Relaxed structures: In0.125Ga0.875As/Al0.25Ga0.75As0.875Sb0.125 on GaAs(001)

Each layer is strained to the substrate's lattice, and an alloy is one quasirandom cell.

A superlattice of the two layers (Al6As45Ga38In4Sb3), relaxed in r2SCAN:
96
Lattice="7.9917 0 0 0 7.9917 0 0 0 34.5836" pbc="T T T"
Ga 0.03 4.008 0.656
In 0.031 7.972 0.665
Ga 3.956 0.07 0.773
Ga 3.971 3.931 0.759
As 6.022 4.072 2.075
As 1.976 3.977 2.183
As 5.924 7.914 2.163
As 2.056 0.023 2.279
In 6.012 2.019 3.642
Ga 2.01 5.976 3.627
Ga 5.98 5.973 3.609
Ga 1.987 2.019 3.672
As 7.988 5.99 5.041
As 3.916 2.007 5.142
As 3.999 5.975 5.057
As 0.087 2 5.173
Ga 0.014 4.024 6.518
Ga 3.985 4.009 6.501
Ga 0.014 7.962 6.516
Ga 3.983 7.972 6.501
As 2.016 4.013 7.921
As 5.978 4 7.9
As 2.003 7.975 7.94
As 5.99 7.987 7.918
Ga 2.015 2.011 9.329
Ga 5.978 2.011 9.327
Ga 2.015 5.982 9.333
Ga 5.974 5.981 9.33
As 0.001 2.085 10.706
As 0.009 5.91 10.686
As 3.997 1.995 10.786
As 3.983 5.996 10.764
Ga 0.02 4.012 12.193
Ga 3.985 4.012 12.19
In 0.019 7.981 12.214
Ga 3.982 7.974 12.202
As 2.009 4.001 13.649
As 5.994 4.086 13.571
As 2.1 0.002 13.743
As 5.895 7.896 13.673
Ga 2.039 2.022 15.107
In 5.965 2.024 15.122
Ga 2.018 5.976 15.116
Ga 5.973 5.965 15.125
As 0.006 5.995 16.526
As 0.108 1.993 16.566
As 3.989 5.971 16.574
As 3.899 2.017 16.663
Ga 0.037 3.987 17.944
Al 0.019 0.007 17.958
Ga 3.96 4.015 18.038
Ga 3.97 7.971 18.011
As 6.025 3.981 19.343
As 6.014 0.027 19.376
As 1.966 4.003 19.446
As 1.969 7.99 19.43
Al 6.096 5.977 20.724
Ga 5.997 2.03 20.817
Ga 1.903 6.001 20.835
Ga 1.993 1.997 20.869
As 4.018 2.027 22.275
As 7.967 2.018 22.274
Sb 4.028 5.978 22.281
As 7.949 5.966 22.289
Al 7.886 0.002 23.644
Ga 4.097 0.098 23.745
Al 7.981 3.985 23.748
Ga 3.994 3.916 23.829
Sb 1.978 0.012 25.194
As 6.023 0.016 25.21
As 1.975 3.973 25.213
As 6.008 3.979 25.209
Ga 6.006 2.001 26.638
Ga 5.994 5.989 26.626
Ga 1.985 2.075 26.723
Ga 1.999 5.906 26.699
As 4.017 2.005 28.074
As 7.968 2.011 28.085
As 4.016 5.983 28.081
As 7.973 5.977 28.095
Ga 3.998 0.004 29.498
Al 7.985 0.019 29.481
Ga 4.024 3.989 29.49
Ga 7.96 3.973 29.509
As 1.984 0.032 30.899
As 6.006 0.025 30.923
As 2.006 3.969 30.866
As 5.981 3.978 30.935
Ga 1.943 5.978 32.233
Al 6.066 5.992 32.29
Ga 2.02 2.019 32.36
Ga 5.973 2.008 32.389
As 0.011 2.083 33.747
As 0.029 5.902 33.704
Sb 3.967 6.001 33.816
As 3.986 1.996 33.855
